Relaxed structures: Fm-3m SnF3(100) on F-43m GaSb(100)

1 cell of SnF3(100) on 2 of GaSb(100), with [01-1] along [001]; the film is strained by −0.5% and −0.5% in the plane and +0.3% along its normal. The learned potential PET-MAD placed the film on the substrate, for up to three pairs of terminations. DFT then relaxed up to 6 Å on each side of the interface, with the rest of the substrate held and the rest of the film rigid, and the same atoms of each slab alone.

The interface (30 F, 16 Ga, 16 Sb and 10 Sn atoms), relaxed in r2SCAN+rVV10:
72
Lattice="4.3202 4.3202 0 -4.3202 4.3202 0 0 0 57.6" pbc="T T F"
Ga -4.312 4.32 6.962
Sb -1.821 4.32 7.077
Sb 1.836 4.323 7.081
Ga -2.161 2.16 8.687
Ga 2.159 2.159 8.684
Sb 0 2.151 10.258
Sb -0.001 6.491 10.258
Ga 0 0 11.777
Ga 0 4.32 11.777
Sb -2.16 4.32 13.304
Sb 2.16 4.32 13.304
Ga -2.16 2.16 14.832
Ga 2.16 2.16 14.832
Sb 0 2.16 16.359
Sb 0 6.48 16.359
Ga 0 0 17.887
Ga 0 4.32 17.887
Sb -2.16 4.32 19.414
Sb 2.16 4.32 19.414
Ga -2.16 2.16 20.942
Ga 2.16 2.16 20.942
Sb 0 2.16 22.469
Sb 0 6.48 22.469
Ga 0 0 23.996
Ga 0 4.32 23.996
Sb -2.141 4.319 25.534
Sb 2.135 4.323 25.513
Ga 2.131 2.174 27.065
Ga 2.132 6.468 27.075
Sb -0.025 1.803 28.662
Sb -0.037 6.826 28.668
Ga 0.083 4.314 29.033
F 1.827 4.37 30.247
F -0.6 4.257 31.381
Sn -3.365 4.271 31.748
F 1.348 2.271 32.067
Sn 1.24 4.248 32.128
F 1.216 6.206 32.372
F 3.181 4.28 32.648
F 0.536 4.041 33.935
F -2.989 4.456 34.039
F 3.691 4.224 36.043
F 1.072 2.129 36.054
Sn -2.984 4.486 36.051
Sn 1.335 4.486 36.053
F -1.019 4.748 36.061
F 1.595 6.841 36.052
F -2.996 4.486 38.036
F 1.339 4.491 38.421
F 1.595 2.52 40.406
F -0.629 4.224 40.396
Sn -2.985 4.486 40.407
Sn 1.337 4.486 40.404
F 3.301 4.748 40.415
F 1.072 6.449 40.407
F 1.324 4.486 42.39
F -2.981 4.491 42.775
F 1.072 2.129 44.761
F 3.691 4.224 44.75
Sn -2.984 4.486 44.758
Sn 1.335 4.486 44.76
F -1.019 4.748 44.768
F 1.595 6.841 44.759
F -2.98 4.487 46.788
F 2.052 5.06 46.843
F -0.324 4.735 48.192
F 1.668 2.747 48.283
Sn 1.626 4.71 48.749
Sn -2.607 4.764 48.919
F 1.596 6.712 48.926
F 3.611 4.694 49.021
F 1.141 4.363 50.564

The strained slab of Fm-3m SnF3(100) alone (30 F and 10 Sn atoms), relaxed in r2SCAN+rVV10:
40
Lattice="4.3202 4.3202 0 -4.3202 4.3202 0 0 0 33.6" pbc="T T F"
F 1.285 4.42 6.623
F 3.667 4.734 8.233
Sn -2.595 4.789 8.293
F 1.64 6.75 8.289
Sn 1.67 4.745 8.456
F 1.704 2.775 8.897
F -0.292 4.762 8.947
F -2.9 4.534 10.413
F 2.054 5.077 10.362
F 1.12 2.163 12.448
F 3.739 4.258 12.437
Sn -2.936 4.519 12.445
Sn 1.383 4.52 12.447
F 1.643 6.874 12.446
F -0.971 4.782 12.455
F -2.948 4.519 14.43
F 1.387 4.524 14.815
F 1.643 2.554 16.8
F -0.581 4.258 16.79
Sn -2.937 4.52 16.801
Sn 1.385 4.519 16.799
F 3.349 4.782 16.809
F 1.12 6.483 16.801
F 1.372 4.519 18.784
F -2.933 4.524 19.169
F 3.739 4.258 21.144
F 1.12 2.163 21.155
Sn -2.936 4.519 21.152
Sn 1.383 4.52 21.154
F -0.971 4.782 21.162
F 1.643 6.874 21.153
F -2.932 4.52 23.182
F 2.1 5.093 23.237
F -0.276 4.768 24.586
F 1.716 2.78 24.677
Sn 1.674 4.744 25.143
Sn -2.559 4.797 25.313
F 1.644 6.745 25.32
F 3.659 4.727 25.415
F 1.189 4.396 26.958

The interface (30 F, 16 Ga, 16 Sb and 10 Sn atoms), relaxed in r2SCAN+rVV10:
72
Lattice="4.3202 4.3202 0 -4.3202 4.3202 0 0 0 60.48" pbc="T T F"
Sb 2.071 4.321 7.37
Ga 2.164 2.728 9.355
Ga 2.168 5.904 9.358
Sb 0.003 2.159 10.779
Sb 0.004 6.491 10.775
Ga -4.298 4.324 12.33
Ga -0.023 4.326 12.319
Sb -2.16 4.32 13.859
Sb 2.16 4.32 13.859
Ga -2.16 2.16 15.387
Ga 2.16 2.16 15.387
Sb 0 2.16 16.914
Sb 0 6.48 16.914
Ga 0 0 18.441
Ga 0 4.32 18.441
Sb -2.16 4.32 19.969
Sb 2.16 4.32 19.969
Ga -2.16 2.16 21.496
Ga 2.16 2.16 21.496
Sb 0 2.16 23.024
Sb 0 6.48 23.024
Ga 0 0 24.551
Ga 0 4.32 24.551
Sb -2.16 4.32 26.079
Sb 2.16 4.32 26.079
Ga -2.133 2.167 27.573
Ga 2.151 2.159 27.651
Sb 0.07 6.404 29.133
Sb -0.04 1.936 29.179
Ga -0.429 4.171 30.442
Ga -4.063 4.104 30.866
Sb -2.074 5.226 32.075
F 3.161 4.141 32.237
F 0.896 4.044 33.821
F -1.68 1.924 33.86
Sn 2.785 4.314 34.281
F -3.907 4.482 34.546
F -1.221 6.72 34.59
Sn -1.525 4.168 34.743
F 2.328 4.74 36.146
F -2.574 5.494 36.568
F -0.196 0.869 38.501
F 1.506 3.095 38.513
F -2.292 3.486 38.511
Sn -2.55 5.451 38.51
Sn 1.768 5.452 38.512
F -0.585 5.713 38.52
F -2.563 5.451 40.495
F 1.772 5.456 40.88
F -0.585 1.393 42.873
F -2.814 3.095 42.866
F 2.029 3.486 42.864
F -0.196 5.189 42.855
Sn -2.552 5.452 42.865
Sn 1.77 5.451 42.863
F 1.758 5.451 44.849
F -2.548 5.456 45.234
F -0.196 0.869 47.209
F 1.506 3.095 47.22
F -2.292 3.486 47.218
Sn -2.55 5.451 47.217
Sn 1.768 5.452 47.219
F -0.585 5.713 47.227
F -2.547 5.452 49.247
F 2.485 6.025 49.302
F 2.102 3.712 50.742
F 0.11 5.7 50.651
Sn 2.059 5.676 51.208
F -2.291 3.357 51.384
Sn -2.174 5.729 51.377
F -0.275 1.339 51.48
F 1.575 5.328 53.022
